Relaxed crystal structures

AgBO2 (I-42d), relaxed in r2SCAN:
{"group": "I-42d", "cell": {"a": 4.671, "c": 6.761}, "sites": [["B", "4a", 0, 0, 0], ["Ag", "4b", 0, 0, 0.5], ["O", "8d", 0.0892, 0.25, 0.125]]}

Ag4SiO4 (I-4m2), relaxed in r2SCAN:
{"group": "I-4m2", "cell": {"a": 8.49, "c": 4.804}, "sites": [["Ag", "8g", 0.181, 0.181, 0], ["Si", "2c", 0, 0.5, 0.25], ["O", "8i", 0.3409, 0, 0.9403]]}

Ag2HgO2 (P41212), relaxed in r2SCAN:
{"group": "P4_12_12", "cell": {"a": 6.219, "c": 8.376}, "sites": [["Hg", "4a", 0.2112, 0.2112, 0], ["O", "8b", 0.2519, 0.1234, 0.2332], ["Ag", "8b", 0.5016, 0.2544, 0.3722]]}
